Relaxed crystal structures

LaPtH6 (R-3m), relaxed in r2SCAN:
{"group": "R-3m", "cell": {"a": 6.535, "c": 6.453}, "sites": [["La", "3a", 0, 0, 0], ["Pt", "3b", 0, 0, 0.5], ["H", "18h", 0.1145, 0.8855, 0.6638]]}

MgPtH6 (Fm-3m), relaxed in r2SCAN:
{"group": "Fm-3m", "cell": {"a": 7.042}, "sites": [["Pt", "4a", 0, 0, 0], ["Mg", "4b", 0.5, 0.5, 0.5], ["H", "24e", 0.2291, 0, 0]]}

Na2PtH6 (P-31m), relaxed in r2SCAN:
{"group": "P-31m", "cell": {"a": 5.166, "c": 4.312}, "sites": [["Pt", "1a", 0, 0, 0], ["Na", "2d", "1/3", "2/3", 0.5], ["H", "6k", 0.2619, 0, 0.211]]}
